Relaxed structures from a DFT study of an adlayer of Cp on Al-terminated γ-TiAl(110)

They can include metastable forms and reference structures, such as a clean host or a free molecule. Learned potentials proposed many of the starting structures, and made any amorphous part.

A slab (Al64C5H5Ti48), relaxed in rev-vdW-DF2 with the first 64 atoms held:
122
Lattice="13.8647 0 0 -4.3372 13.1689 0 0 0 27.5" pbc="T T F"
Al 5.795 0.823 6
Al 12.727 0.823 6
Al 3.519 2.469 6
Al 10.452 2.469 6
Al 1.244 4.115 6
Al 8.177 4.115 6
Al -1.031 5.761 6
Al 5.901 5.761 6
Al 3.626 7.407 6
Al 10.559 7.407 6
Al 1.351 9.054 6
Al 8.283 9.054 6
Al -0.924 10.7 6
Al 6.008 10.7 6
Al -3.2 12.346 6
Al 3.733 12.346 6
Ti 3.466 0 7.404
Ti 10.399 0 7.404
Ti 1.191 1.646 7.404
Ti 8.123 1.646 7.404
Ti -1.084 3.292 7.404
Ti 5.848 3.292 7.404
Ti 3.573 4.938 7.404
Ti 10.505 4.938 7.404
Ti 1.298 6.584 7.404
Ti 8.23 6.584 7.404
Ti -0.978 8.23 7.404
Ti 5.955 8.23 7.404
Ti -3.253 9.877 7.404
Ti 3.679 9.877 7.404
Ti 1.404 11.523 7.404
Ti 8.337 11.523 7.404
Al 5.795 0.823 8.808
Al 12.727 0.823 8.808
Al 3.519 2.469 8.808
Al 10.452 2.469 8.808
Al 1.244 4.115 8.808
Al 8.177 4.115 8.808
Al -1.031 5.761 8.808
Al 5.901 5.761 8.808
Al 3.626 7.407 8.808
Al 10.559 7.407 8.808
Al 1.351 9.054 8.808
Al 8.283 9.054 8.808
Al -0.924 10.7 8.808
Al 6.008 10.7 8.808
Al -3.2 12.346 8.808
Al 3.733 12.346 8.808
Ti 3.466 0 10.212
Ti 10.399 0 10.212
Ti 1.191 1.646 10.212
Ti 8.123 1.646 10.212
Ti -1.084 3.292 10.212
Ti 5.848 3.292 10.212
Ti 3.573 4.938 10.212
Ti 10.505 4.938 10.212
Ti 1.298 6.584 10.212
Ti 8.23 6.584 10.212
Ti -0.978 8.23 10.212
Ti 5.955 8.23 10.212
Ti -3.253 9.877 10.212
Ti 3.679 9.877 10.212
Ti 1.404 11.523 10.212
Ti 8.337 11.523 10.212
Al 5.801 0.823 11.629
Al 12.734 0.82 11.626
Al 3.516 2.467 11.627
Al 10.446 2.475 11.626
Al 1.234 4.109 11.632
Al 8.168 4.121 11.624
Al -1.034 5.75 11.632
Al 5.895 5.765 11.63
Al 3.623 7.408 11.632
Al 10.557 7.404 11.627
Al 1.352 9.051 11.632
Al 8.281 9.06 11.629
Al -0.919 10.695 11.63
Al 6.01 10.714 11.636
Al -3.192 12.34 11.625
Al 3.745 12.353 11.636
Ti 3.481 0 13.041
Ti 1.185 1.626 13.039
Ti 8.137 1.668 13.049
Ti 5.834 3.289 13.04
Ti 3.558 4.933 13.048
Ti 10.488 4.929 13.037
Ti 8.224 6.6 13.041
Ti -0.979 8.216 13.048
Ti 10.613 9.863 13.04
Ti 1.418 11.524 13.05
Ti 8.352 11.543 13.049
Ti 10.443 0.063 13.085
Ti 12.751 3.252 13.059
Ti 1.293 6.579 13.053
Ti 5.951 8.246 13.05
Ti 3.68 9.878 13.054
Al 8.15 4.133 14.342
Al -3.176 12.327 14.344
Al 5.807 0.826 14.361
Al 3.508 2.462 14.361
Al 1.223 4.089 14.357
Al -1.05 5.733 14.357
Al 5.891 5.767 14.359
Al 3.623 7.405 14.368
Al 10.555 7.395 14.361
Al 1.349 9.05 14.368
Al 8.282 9.067 14.361
Al -0.917 10.692 14.359
Al 6.02 10.729 14.355
Al 3.756 12.367 14.355
Al 10.428 2.486 14.548
Al 12.745 0.805 14.55
H -0.982 3.364 16.701
C 12.636 1.144 16.834
C 10.807 2.54 16.823
C 12.225 2.502 16.776
C 11.452 0.342 16.983
H -0.207 0.813 17.02
C 10.344 1.188 16.976
H 10.217 3.441 16.994
H 9.302 0.885 17.054
H 7.094 12.426 17.064

A slab (Al64C5H5Ti48), relaxed in rev-vdW-DF2 with the first 64 atoms held:
122
Lattice="13.8647 0 0 -4.3372 13.1689 0 0 0 27.5" pbc="T T F"
Al 5.795 0.823 6
Al 12.727 0.823 6
Al 3.519 2.469 6
Al 10.452 2.469 6
Al 1.244 4.115 6
Al 8.177 4.115 6
Al -1.031 5.761 6
Al 5.901 5.761 6
Al 3.626 7.407 6
Al 10.559 7.407 6
Al 1.351 9.054 6
Al 8.283 9.054 6
Al -0.924 10.7 6
Al 6.008 10.7 6
Al -3.2 12.346 6
Al 3.733 12.346 6
Ti 3.466 0 7.404
Ti 10.399 0 7.404
Ti 1.191 1.646 7.404
Ti 8.123 1.646 7.404
Ti -1.084 3.292 7.404
Ti 5.848 3.292 7.404
Ti 3.573 4.938 7.404
Ti 10.505 4.938 7.404
Ti 1.298 6.584 7.404
Ti 8.23 6.584 7.404
Ti -0.978 8.23 7.404
Ti 5.955 8.23 7.404
Ti -3.253 9.877 7.404
Ti 3.679 9.877 7.404
Ti 1.404 11.523 7.404
Ti 8.337 11.523 7.404
Al 5.795 0.823 8.808
Al 12.727 0.823 8.808
Al 3.519 2.469 8.808
Al 10.452 2.469 8.808
Al 1.244 4.115 8.808
Al 8.177 4.115 8.808
Al -1.031 5.761 8.808
Al 5.901 5.761 8.808
Al 3.626 7.407 8.808
Al 10.559 7.407 8.808
Al 1.351 9.054 8.808
Al 8.283 9.054 8.808
Al -0.924 10.7 8.808
Al 6.008 10.7 8.808
Al -3.2 12.346 8.808
Al 3.733 12.346 8.808
Ti 3.466 0 10.212
Ti 10.399 0 10.212
Ti 1.191 1.646 10.212
Ti 8.123 1.646 10.212
Ti -1.084 3.292 10.212
Ti 5.848 3.292 10.212
Ti 3.573 4.938 10.212
Ti 10.505 4.938 10.212
Ti 1.298 6.584 10.212
Ti 8.23 6.584 10.212
Ti -0.978 8.23 10.212
Ti 5.955 8.23 10.212
Ti -3.253 9.877 10.212
Ti 3.679 9.877 10.212
Ti 1.404 11.523 10.212
Ti 8.337 11.523 10.212
Al 5.796 0.837 11.636
Al 12.732 0.818 11.63
Al 3.531 2.476 11.636
Al 10.459 2.464 11.625
Al 1.251 4.115 11.629
Al 8.183 4.111 11.626
Al -1.035 5.759 11.628
Al 5.896 5.768 11.626
Al 3.618 7.413 11.624
Al 10.548 7.401 11.632
Al 8.281 9.041 11.632
Al 1.345 9.058 11.63
Al -0.927 10.7 11.632
Al 6.008 10.696 11.627
Al -3.199 12.344 11.632
Al 3.731 12.352 11.629
Ti 1.204 1.647 13.049
Ti 8.138 1.665 13.047
Ti -1.07 3.292 13.041
Ti 10.498 4.917 13.041
Ti 3.587 4.961 13.049
Ti 1.284 6.581 13.04
Ti -0.991 8.226 13.048
Ti 5.938 8.221 13.036
Ti 3.675 9.892 13.041
Ti 1.401 11.538 13.05
Ti 8.336 11.507 13.048
Ti 6.063 13.155 13.04
Ti 3.466 0.001 13.054
Ti 5.891 3.354 13.084
Ti 8.202 6.542 13.061
Ti 10.609 9.871 13.053
Al 10.476 2.45 14.343
Al 3.6 7.425 14.343
Al 12.734 0.815 14.359
Al 5.807 0.852 14.354
Al 3.542 2.49 14.355
Al 1.257 4.118 14.361
Al -1.042 5.755 14.361
Al 10.539 7.383 14.356
Al 8.265 9.024 14.358
Al 1.341 9.059 14.359
Al -0.927 10.698 14.368
Al 6.005 10.687 14.361
Al -3.201 12.342 14.368
Al 3.732 12.359 14.361
Al 5.882 5.78 14.546
Al 8.192 4.091 14.551
H 8.472 6.547 16.714
C 8.032 4.356 16.848
C 7.742 5.745 16.781
C 6.332 5.906 16.807
C 6.783 3.66 16.977
H 9.018 3.936 17.049
H 4.686 4.386 17.027
C 5.751 4.599 16.955
H 5.819 6.857 16.956
H 6.668 2.582 17.057

A slab (Al64C5H5Ti48), relaxed in rev-vdW-DF2 with the first 64 atoms held:
122
Lattice="13.8647 0 0 -4.3372 13.1689 0 0 0 27.5" pbc="T T F"
Al 5.795 0.823 6
Al 12.727 0.823 6
Al 3.519 2.469 6
Al 10.452 2.469 6
Al 1.244 4.115 6
Al 8.177 4.115 6
Al -1.031 5.761 6
Al 5.901 5.761 6
Al 3.626 7.407 6
Al 10.559 7.407 6
Al 1.351 9.054 6
Al 8.283 9.054 6
Al -0.924 10.7 6
Al 6.008 10.7 6
Al -3.2 12.346 6
Al 3.733 12.346 6
Ti 3.466 0 7.404
Ti 10.399 0 7.404
Ti 1.191 1.646 7.404
Ti 8.123 1.646 7.404
Ti -1.084 3.292 7.404
Ti 5.848 3.292 7.404
Ti 3.573 4.938 7.404
Ti 10.505 4.938 7.404
Ti 1.298 6.584 7.404
Ti 8.23 6.584 7.404
Ti -0.978 8.23 7.404
Ti 5.955 8.23 7.404
Ti -3.253 9.877 7.404
Ti 3.679 9.877 7.404
Ti 1.404 11.523 7.404
Ti 8.337 11.523 7.404
Al 5.795 0.823 8.808
Al 12.727 0.823 8.808
Al 3.519 2.469 8.808
Al 10.452 2.469 8.808
Al 1.244 4.115 8.808
Al 8.177 4.115 8.808
Al -1.031 5.761 8.808
Al 5.901 5.761 8.808
Al 3.626 7.407 8.808
Al 10.559 7.407 8.808
Al 1.351 9.054 8.808
Al 8.283 9.054 8.808
Al -0.924 10.7 8.808
Al 6.008 10.7 8.808
Al -3.2 12.346 8.808
Al 3.733 12.346 8.808
Ti 3.466 0 10.212
Ti 10.399 0 10.212
Ti 1.191 1.646 10.212
Ti 8.123 1.646 10.212
Ti -1.084 3.292 10.212
Ti 5.848 3.292 10.212
Ti 3.573 4.938 10.212
Ti 10.505 4.938 10.212
Ti 1.298 6.584 10.212
Ti 8.23 6.584 10.212
Ti -0.978 8.23 10.212
Ti 5.955 8.23 10.212
Ti -3.253 9.877 10.212
Ti 3.679 9.877 10.212
Ti 1.404 11.523 10.212
Ti 8.337 11.523 10.212
Al 5.803 0.817 11.624
Al 12.74 0.829 11.636
Al 3.527 2.466 11.625
Al 10.459 2.469 11.629
Al 1.238 4.121 11.626
Al 8.173 4.114 11.627
Al -1.039 5.766 11.625
Al 5.89 5.756 11.632
Al 3.623 7.395 11.632
Al 10.552 7.411 11.63
Al 1.35 9.049 11.628
Al 8.281 9.054 11.632
Al -0.927 10.706 11.629
Al 6.009 10.698 11.632
Al 3.738 12.341 11.63
Al -3.197 12.359 11.636
Ti 3.483 0.021 13.049
Ti 10.414 0.002 13.05
Ti 8.139 1.646 13.041
Ti -1.071 3.312 13.047
Ti 5.844 3.274 13.036
Ti 10.491 4.935 13.04
Ti 1.279 6.571 13.041
Ti 8.215 6.579 13.048
Ti -0.983 8.244 13.041
Ti -3.257 9.89 13.049
Ti 3.679 9.862 13.048
Ti 1.405 11.509 13.04
Ti 1.236 1.706 13.084
Ti 3.541 4.898 13.061
Ti 5.951 8.226 13.053
Ti 8.337 11.523 13.053
Al 5.819 0.803 14.343
Al -1.057 5.778 14.343
Al 12.751 0.843 14.354
Al 10.465 2.473 14.361
Al 8.165 4.109 14.361
Al 5.879 5.735 14.358
Al 3.608 7.381 14.356
Al 10.548 7.412 14.359
Al 1.348 9.041 14.361
Al 8.28 9.051 14.368
Al -0.926 10.712 14.361
Al 6.007 10.697 14.368
Al 3.741 12.339 14.358
Al -3.187 12.373 14.355
Al 3.544 2.457 14.545
Al 1.216 4.122 14.551
H 3.457 5.156 16.715
C 3.523 2.923 16.806
C 1.517 4.049 16.848
C 2.926 4.21 16.781
H 2.598 0.883 17.025
C 2.465 1.96 16.954
C 1.249 2.644 16.977
H 4.587 2.736 16.955
H 0.806 4.851 17.05
H 0.262 2.196 17.056

A slab (Al64C5H5Ti48), relaxed in rev-vdW-DF2 with the first 64 atoms held:
122
Lattice="13.8647 0 0 -4.3372 13.1689 0 0 0 27.5" pbc="T T F"
Al 5.795 0.823 6
Al 12.727 0.823 6
Al 3.519 2.469 6
Al 10.452 2.469 6
Al 1.244 4.115 6
Al 8.177 4.115 6
Al -1.031 5.761 6
Al 5.901 5.761 6
Al 3.626 7.407 6
Al 10.559 7.407 6
Al 1.351 9.054 6
Al 8.283 9.054 6
Al -0.924 10.7 6
Al 6.008 10.7 6
Al -3.2 12.346 6
Al 3.733 12.346 6
Ti 3.466 0 7.404
Ti 10.399 0 7.404
Ti 1.191 1.646 7.404
Ti 8.123 1.646 7.404
Ti -1.084 3.292 7.404
Ti 5.848 3.292 7.404
Ti 3.573 4.938 7.404
Ti 10.505 4.938 7.404
Ti 1.298 6.584 7.404
Ti 8.23 6.584 7.404
Ti -0.978 8.23 7.404
Ti 5.955 8.23 7.404
Ti -3.253 9.877 7.404
Ti 3.679 9.877 7.404
Ti 1.404 11.523 7.404
Ti 8.337 11.523 7.404
Al 5.795 0.823 8.808
Al 12.727 0.823 8.808
Al 3.519 2.469 8.808
Al 10.452 2.469 8.808
Al 1.244 4.115 8.808
Al 8.177 4.115 8.808
Al -1.031 5.761 8.808
Al 5.901 5.761 8.808
Al 3.626 7.407 8.808
Al 10.559 7.407 8.808
Al 1.351 9.054 8.808
Al 8.283 9.054 8.808
Al -0.924 10.7 8.808
Al 6.008 10.7 8.808
Al -3.2 12.346 8.808
Al 3.733 12.346 8.808
Ti 3.466 0 10.212
Ti 10.399 0 10.212
Ti 1.191 1.646 10.212
Ti 8.123 1.646 10.212
Ti -1.084 3.292 10.212
Ti 5.848 3.292 10.212
Ti 3.573 4.938 10.212
Ti 10.505 4.938 10.212
Ti 1.298 6.584 10.212
Ti 8.23 6.584 10.212
Ti -0.978 8.23 10.212
Ti 5.955 8.23 10.212
Ti -3.253 9.877 10.212
Ti 3.679 9.877 10.212
Ti 1.404 11.523 10.212
Ti 8.337 11.523 10.212
Al 5.797 0.837 11.636
Al 12.733 0.818 11.63
Al 3.532 2.476 11.637
Al 10.459 2.463 11.624
Al 1.251 4.115 11.629
Al 8.184 4.111 11.626
Al -1.034 5.759 11.628
Al 5.896 5.767 11.626
Al 3.619 7.413 11.625
Al 10.548 7.401 11.632
Al 8.281 9.041 11.632
Al 1.345 9.057 11.63
Al -0.926 10.7 11.632
Al 6.008 10.696 11.627
Al -3.198 12.343 11.632
Al 3.731 12.352 11.629
Ti 1.205 1.647 13.05
Ti 8.139 1.665 13.047
Ti -1.069 3.292 13.041
Ti 10.5 4.917 13.04
Ti 3.588 4.961 13.05
Ti 1.285 6.581 13.041
Ti -0.991 8.225 13.048
Ti 5.938 8.22 13.037
Ti 3.675 9.891 13.041
Ti 1.402 11.537 13.05
Ti 8.336 11.507 13.048
Ti 6.063 13.154 13.04
Ti 3.467 0.001 13.054
Ti 5.893 3.354 13.085
Ti 8.203 6.542 13.06
Ti 10.608 9.871 13.053
Al 10.477 2.449 14.343
Al 3.601 7.424 14.344
Al 12.735 0.815 14.359
Al 5.808 0.852 14.354
Al 3.543 2.49 14.355
Al 1.258 4.118 14.361
Al -1.041 5.754 14.361
Al 10.54 7.381 14.356
Al 8.265 9.024 14.358
Al 1.342 9.059 14.359
Al -0.927 10.697 14.368
Al 6.005 10.686 14.361
Al -3.2 12.342 14.368
Al 3.732 12.359 14.361
Al 5.883 5.778 14.547
Al 8.195 4.092 14.55
H 8.429 6.58 16.707
C 8.061 4.377 16.842
C 7.725 5.755 16.778
C 6.311 5.87 16.814
C 6.837 3.64 16.981
H 9.062 3.99 17.036
H 4.718 4.296 17.041
C 5.775 4.544 16.966
H 5.769 6.803 16.973
H 6.759 2.558 17.062

A slab (Al64C10H10Ti48), relaxed in rev-vdW-DF2 with the first 64 atoms held:
132
Lattice="13.8647 0 0 -4.3372 13.1689 0 0 0 27.5" pbc="T T F"
Al 5.795 0.823 6
Al 12.727 0.823 6
Al 3.519 2.469 6
Al 10.452 2.469 6
Al 1.244 4.115 6
Al 8.177 4.115 6
Al -1.031 5.761 6
Al 5.901 5.761 6
Al 3.626 7.407 6
Al 10.559 7.407 6
Al 1.351 9.054 6
Al 8.283 9.054 6
Al -0.924 10.7 6
Al 6.008 10.7 6
Al -3.2 12.346 6
Al 3.733 12.346 6
Ti 3.466 0 7.404
Ti 10.399 0 7.404
Ti 1.191 1.646 7.404
Ti 8.123 1.646 7.404
Ti -1.084 3.292 7.404
Ti 5.848 3.292 7.404
Ti 3.573 4.938 7.404
Ti 10.505 4.938 7.404
Ti 1.298 6.584 7.404
Ti 8.23 6.584 7.404
Ti -0.978 8.23 7.404
Ti 5.955 8.23 7.404
Ti -3.253 9.877 7.404
Ti 3.679 9.877 7.404
Ti 1.404 11.523 7.404
Ti 8.337 11.523 7.404
Al 5.795 0.823 8.808
Al 12.727 0.823 8.808
Al 3.519 2.469 8.808
Al 10.452 2.469 8.808
Al 1.244 4.115 8.808
Al 8.177 4.115 8.808
Al -1.031 5.761 8.808
Al 5.901 5.761 8.808
Al 3.626 7.407 8.808
Al 10.559 7.407 8.808
Al 1.351 9.054 8.808
Al 8.283 9.054 8.808
Al -0.924 10.7 8.808
Al 6.008 10.7 8.808
Al -3.2 12.346 8.808
Al 3.733 12.346 8.808
Ti 3.466 0 10.212
Ti 10.399 0 10.212
Ti 1.191 1.646 10.212
Ti 8.123 1.646 10.212
Ti -1.084 3.292 10.212
Ti 5.848 3.292 10.212
Ti 3.573 4.938 10.212
Ti 10.505 4.938 10.212
Ti 1.298 6.584 10.212
Ti 8.23 6.584 10.212
Ti -0.978 8.23 10.212
Ti 5.955 8.23 10.212
Ti -3.253 9.877 10.212
Ti 3.679 9.877 10.212
Ti 1.404 11.523 10.212
Ti 8.337 11.523 10.212
Al 5.796 0.821 11.624
Al 12.737 0.817 11.639
Al 3.524 2.466 11.627
Al 10.458 2.465 11.626
Al 1.24 4.119 11.627
Al 8.171 4.12 11.626
Al -1.034 5.762 11.624
Al 5.893 5.769 11.638
Al 3.636 7.402 11.639
Al 10.56 7.405 11.624
Al 1.357 9.049 11.625
Al 8.288 9.05 11.627
Al -0.93 10.704 11.626
Al 6.004 10.703 11.627
Al 3.73 12.347 11.624
Al -3.208 12.353 11.638
Ti 3.469 0.015 13.046
Ti 8.134 1.661 13.033
Ti -1.069 3.301 13.048
Ti 5.838 3.285 13.04
Ti 10.493 4.92 13.031
Ti 1.294 6.574 13.036
Ti 8.233 6.6 13.046
Ti -0.967 8.245 13.033
Ti 3.694 9.885 13.048
Ti 10.602 9.869 13.039
Ti 1.392 11.505 13.031
Ti 6.057 13.158 13.037
Ti 1.232 1.703 13.09
Ti 3.543 4.895 13.068
Ti 5.996 8.288 13.09
Ti 8.307 11.48 13.067
Al 5.81 0.808 14.335
Al 12.732 0.815 14.348
Al -1.051 5.77 14.335
Al 5.894 5.765 14.346
Al 3.631 7.399 14.348
Al 10.574 7.393 14.335
Al -3.208 12.349 14.346
Al 3.713 12.355 14.335
Al 10.462 2.459 14.355
Al 8.165 4.122 14.355
Al 1.361 9.043 14.355
Al -0.936 10.706 14.356
Al 3.536 2.443 14.549
Al 1.222 4.13 14.545
Al 8.301 9.03 14.549
Al 5.984 10.714 14.546
H 3.784 4.94 16.715
H 8.495 11.564 16.709
C 3.401 2.739 16.843
C 3.075 4.119 16.783
C 1.661 4.244 16.812
C 8.186 9.351 16.837
C 7.813 10.72 16.781
C 6.397 10.798 16.818
C 1.114 2.922 16.95
H 2.084 0.928 17.04
C 2.171 2.009 16.967
H 4.398 2.343 17.037
H 0.055 2.68 17.017
H 1.123 5.18 16.965
H 6.931 7.497 17.042
C 6.981 8.581 16.969
H 9.198 8.99 17.024
H 4.845 9.181 17.028
C 5.895 9.458 16.958
H 5.829 11.715 16.98

A slab (Al64C10H10Ti48), relaxed in rev-vdW-DF2 with the first 64 atoms held:
132
Lattice="13.8647 0 0 -4.3372 13.1689 0 0 0 27.5" pbc="T T F"
Al 5.795 0.823 6
Al 12.727 0.823 6
Al 3.519 2.469 6
Al 10.452 2.469 6
Al 1.244 4.115 6
Al 8.177 4.115 6
Al -1.031 5.761 6
Al 5.901 5.761 6
Al 3.626 7.407 6
Al 10.559 7.407 6
Al 1.351 9.054 6
Al 8.283 9.054 6
Al -0.924 10.7 6
Al 6.008 10.7 6
Al -3.2 12.346 6
Al 3.733 12.346 6
Ti 3.466 0 7.404
Ti 10.399 0 7.404
Ti 1.191 1.646 7.404
Ti 8.123 1.646 7.404
Ti -1.084 3.292 7.404
Ti 5.848 3.292 7.404
Ti 3.573 4.938 7.404
Ti 10.505 4.938 7.404
Ti 1.298 6.584 7.404
Ti 8.23 6.584 7.404
Ti -0.978 8.23 7.404
Ti 5.955 8.23 7.404
Ti -3.253 9.877 7.404
Ti 3.679 9.877 7.404
Ti 1.404 11.523 7.404
Ti 8.337 11.523 7.404
Al 5.795 0.823 8.808
Al 12.727 0.823 8.808
Al 3.519 2.469 8.808
Al 10.452 2.469 8.808
Al 1.244 4.115 8.808
Al 8.177 4.115 8.808
Al -1.031 5.761 8.808
Al 5.901 5.761 8.808
Al 3.626 7.407 8.808
Al 10.559 7.407 8.808
Al 1.351 9.054 8.808
Al 8.283 9.054 8.808
Al -0.924 10.7 8.808
Al 6.008 10.7 8.808
Al -3.2 12.346 8.808
Al 3.733 12.346 8.808
Ti 3.466 0 10.212
Ti 10.399 0 10.212
Ti 1.191 1.646 10.212
Ti 8.123 1.646 10.212
Ti -1.084 3.292 10.212
Ti 5.848 3.292 10.212
Ti 3.573 4.938 10.212
Ti 10.505 4.938 10.212
Ti 1.298 6.584 10.212
Ti 8.23 6.584 10.212
Ti -0.978 8.23 10.212
Ti 5.955 8.23 10.212
Ti -3.253 9.877 10.212
Ti 3.679 9.877 10.212
Ti 1.404 11.523 10.212
Ti 8.337 11.523 10.212
Al 5.786 0.832 11.625
Al 12.722 0.821 11.63
Al 3.514 2.487 11.629
Al 10.446 2.459 11.635
Al 1.25 4.126 11.635
Al 8.182 4.097 11.629
Al -1.025 5.763 11.631
Al 5.911 5.751 11.625
Al 3.622 7.417 11.624
Al 10.558 7.405 11.63
Al 8.28 9.044 11.631
Al 1.347 9.07 11.625
Al -0.92 10.709 11.631
Al 6.013 10.684 11.625
Al -3.199 12.348 11.629
Al 3.738 12.337 11.623
Ti 3.468 0.033 13.037
Ti 1.177 1.647 13.045
Ti 5.847 3.29 13.044
Ti 10.519 4.937 13.045
Ti 1.313 6.619 13.048
Ti 8.228 6.551 13.04
Ti -0.985 8.233 13.044
Ti -3.252 9.877 13.047
Ti 3.681 9.879 13.027
Ti 8.346 11.519 13.044
Ti 6.048 13.135 13.046
Ti 8.082 1.576 13.074
Ti -1.085 3.291 13.05
Ti 3.614 5.008 13.075
Ti 5.935 8.181 13.051
Ti 1.428 11.571 13.052
Al 10.438 2.442 14.347
Al 3.509 2.515 14.332
Al 1.258 4.141 14.348
Al 8.187 4.069 14.331
Al 1.345 9.095 14.335
Al 6.014 10.656 14.336
Al 12.714 0.815 14.363
Al -1.017 5.767 14.362
Al 10.552 7.403 14.362
Al 8.276 9.024 14.35
Al -0.913 10.73 14.352
Al -3.191 12.35 14.362
Al 5.775 0.849 14.536
Al 5.919 5.726 14.537
Al 3.611 7.434 14.536
Al 3.757 12.327 14.538
H 6.137 8.234 16.696
H 1.463 11.351 16.697
C 5.82 0.415 16.807
C 5.793 6.027 16.834
C 5.441 7.402 16.772
C 4.026 7.501 16.811
C 2.031 12.275 16.772
C 3.445 12.382 16.839
H 4.765 0.64 16.964
C 8.103 0.606 16.982
C 6.915 1.335 16.964
H 6.826 2.417 17.039
C 4.576 5.277 16.979
H 6.8 5.654 17.023
H 2.451 5.91 17.043
C 3.504 6.169 16.967
H 3.473 8.426 16.975
H 4.125 11.552 17.032
H 9.108 1.015 17.064
H 4.506 4.195 17.059

A slab (Al64C10H10Ti48), relaxed in rev-vdW-DF2 with the first 64 atoms held:
132
Lattice="13.8647 0 0 -4.3372 13.1689 0 0 0 27.5" pbc="T T F"
Al 5.795 0.823 6
Al 12.727 0.823 6
Al 3.519 2.469 6
Al 10.452 2.469 6
Al 1.244 4.115 6
Al 8.177 4.115 6
Al -1.031 5.761 6
Al 5.901 5.761 6
Al 3.626 7.407 6
Al 10.559 7.407 6
Al 1.351 9.054 6
Al 8.283 9.054 6
Al -0.924 10.7 6
Al 6.008 10.7 6
Al -3.2 12.346 6
Al 3.733 12.346 6
Ti 3.466 0 7.404
Ti 10.399 0 7.404
Ti 1.191 1.646 7.404
Ti 8.123 1.646 7.404
Ti -1.084 3.292 7.404
Ti 5.848 3.292 7.404
Ti 3.573 4.938 7.404
Ti 10.505 4.938 7.404
Ti 1.298 6.584 7.404
Ti 8.23 6.584 7.404
Ti -0.978 8.23 7.404
Ti 5.955 8.23 7.404
Ti -3.253 9.877 7.404
Ti 3.679 9.877 7.404
Ti 1.404 11.523 7.404
Ti 8.337 11.523 7.404
Al 5.795 0.823 8.808
Al 12.727 0.823 8.808
Al 3.519 2.469 8.808
Al 10.452 2.469 8.808
Al 1.244 4.115 8.808
Al 8.177 4.115 8.808
Al -1.031 5.761 8.808
Al 5.901 5.761 8.808
Al 3.626 7.407 8.808
Al 10.559 7.407 8.808
Al 1.351 9.054 8.808
Al 8.283 9.054 8.808
Al -0.924 10.7 8.808
Al 6.008 10.7 8.808
Al -3.2 12.346 8.808
Al 3.733 12.346 8.808
Ti 3.466 0 10.212
Ti 10.399 0 10.212
Ti 1.191 1.646 10.212
Ti 8.123 1.646 10.212
Ti -1.084 3.292 10.212
Ti 5.848 3.292 10.212
Ti 3.573 4.938 10.212
Ti 10.505 4.938 10.212
Ti 1.298 6.584 10.212
Ti 8.23 6.584 10.212
Ti -0.978 8.23 10.212
Ti 5.955 8.23 10.212
Ti -3.253 9.877 10.212
Ti 3.679 9.877 10.212
Ti 1.404 11.523 10.212
Ti 8.337 11.523 10.212
Al 5.805 0.817 11.638
Al 12.729 0.821 11.624
Al 3.526 2.465 11.625
Al 10.457 2.467 11.627
Al 1.238 4.12 11.625
Al 8.172 4.118 11.627
Al -1.04 5.769 11.638
Al 5.899 5.762 11.624
Al 3.627 7.405 11.624
Al 10.568 7.402 11.639
Al 1.355 9.05 11.627
Al 8.29 9.049 11.626
Al -0.928 10.704 11.627
Al 6.002 10.704 11.626
Al -3.202 12.347 11.624
Al 3.725 12.353 11.639
Ti 10.403 0.018 13.048
Ti 1.202 1.661 13.033
Ti 5.862 3.299 13.046
Ti 12.772 3.286 13.036
Ti 3.56 4.92 13.031
Ti 1.299 6.599 13.045
Ti 8.225 6.572 13.039
Ti 5.965 8.245 13.033
Ti -3.238 9.886 13.048
Ti 3.669 9.868 13.04
Ti 8.324 11.505 13.031
Ti -0.874 13.159 13.036
Ti 8.166 1.704 13.09
Ti 10.472 4.897 13.068
Ti -0.937 8.288 13.09
Ti 1.375 11.478 13.069
Al 5.801 0.814 14.347
Al 12.743 0.808 14.335
Al -1.041 5.764 14.347
Al 5.882 5.771 14.335
Al 3.641 7.392 14.335
Al 10.563 7.401 14.346
Al 3.726 12.349 14.346
Al -3.219 12.356 14.335
Al 3.53 2.459 14.355
Al 1.232 4.122 14.355
Al 8.294 9.044 14.355
Al 5.996 10.707 14.355
Al 10.473 2.453 14.545
Al 8.146 4.123 14.549
Al 1.367 9.026 14.549
Al -0.946 10.716 14.544
H 10.446 5.134 16.713
H 1.66 11.491 16.722
C 10.438 2.9 16.813
C 8.47 4.091 16.842
C 9.884 4.206 16.782
C 1.216 9.301 16.847
C 0.928 10.69 16.785
C -0.482 10.852 16.808
C -1.065 9.545 16.941
H 9.444 0.891 17.021
C 9.348 1.972 16.952
H 7.152 2.282 17.041
C 8.155 2.697 16.968
H 11.494 2.677 16.968
H 7.786 4.919 17.035
H -0.149 7.526 17.034
C -0.033 8.605 16.962
H 2.201 8.877 17.045
H -2.13 9.332 17.007
H -0.995 11.803 16.953
